Relaxed surfaces of Mg8Cd7AgTe16 (P1)

Miller indices refer to the conventional cell with roughly a = 15.9 Å, b = 9.2 Å, c = 7.5 Å, alpha = 90.0°, beta = 90.0°, gamma = 90.0°. A slab's termination, or an adsorbate's site, needn't be the most stable one. Unless it was free, the lattice is the bulk crystal's, which may come from another functional.

A (100) slab (1 Ag, 7 Cd, 8 Mg and 16 Te atoms), relaxed in RPBE with the first 16 atoms held:
32
Lattice="7.685 0 0 -0.0029 9.3715 0 0 0 27.9254" pbc="T T F"
Te 4.639 4.673 5.77
Te 4.637 9.367 5.768
Cd 7.257 4.705 6.623
Cd 7.253 9.328 6.626
Mg 3.964 2.334 7.232
Mg 3.957 7.02 7.215
Te 1.021 2.331 7.327
Te 1.045 7.017 7.356
Mg 0.018 2.329 9.997
Te 4.839 2.339 9.983
Te 4.819 7.034 9.982
Ag 7.648 7.047 10.017
Te 0.917 4.692 11.32
Cd 3.808 4.7 11.348
Te 0.91 0.006 11.374
Cd 3.796 9.358 11.361
Mg 0.013 0.003 14.074
Te 4.822 0.001 14.089
Cd 0.021 4.68 14.07
Te 4.771 4.686 14.09
Mg 3.821 2.333 15.37
Mg 3.82 7.04 15.371
Te 0.96 2.307 15.479
Te 0.957 7.063 15.465
Te 4.783 2.345 18.071
Te 4.782 7.031 18.071
Mg 0.043 2.343 18.219
Mg 0.044 7.033 18.206
Cd 3.315 0.002 18.8
Cd 3.31 4.688 18.795
Te 0.705 -0.001 19.671
Te 0.701 4.691 19.663

A (100) slab with Cl added as an adsorbate (1 Ag, 7 Cd, 1 Cl, 8 Mg and 16 Te atoms), relaxed in RPBE with the first 16 atoms held:
33
Lattice="7.685 0 0 -0.0029 9.3715 0 0 0 27.9254" pbc="T T F"
Te 0.712 4.691 5.782
Te 0.712 9.371 5.771
Cd 3.332 -0.001 6.609
Cd 3.33 4.687 6.617
Mg 0.071 2.343 7.239
Te 4.807 2.343 7.325
Mg 0.073 7.033 7.253
Te 4.808 7.031 7.326
Te 0.975 2.31 9.986
Mg 3.834 2.332 10.017
Mg 3.833 7.042 10.018
Te 0.973 7.062 10
Te 4.817 0.002 11.328
Te 4.763 4.686 11.326
Mg 7.682 0.003 11.364
Cd 7.68 4.682 11.371
Cd 3.741 4.721 14.045
Te 0.881 9.345 14.045
Cd 3.739 9.342 14.035
Te 0.885 4.738 14.105
Mg 0.046 2.34 15.212
Te 4.877 2.344 15.436
Ag 7.563 7.061 15.386
Te 4.704 7.036 15.531
Te 1.16 2.35 17.952
Mg 3.998 2.353 18.05
Mg 3.484 7.045 17.986
Te 0.695 7.043 18.201
Cd 7.441 0.161 19.105
Cd 7.446 4.548 19.097
Cl 4.545 7.031 20.037
Te 5.024 0.921 20.323
Te 5.032 3.789 20.323
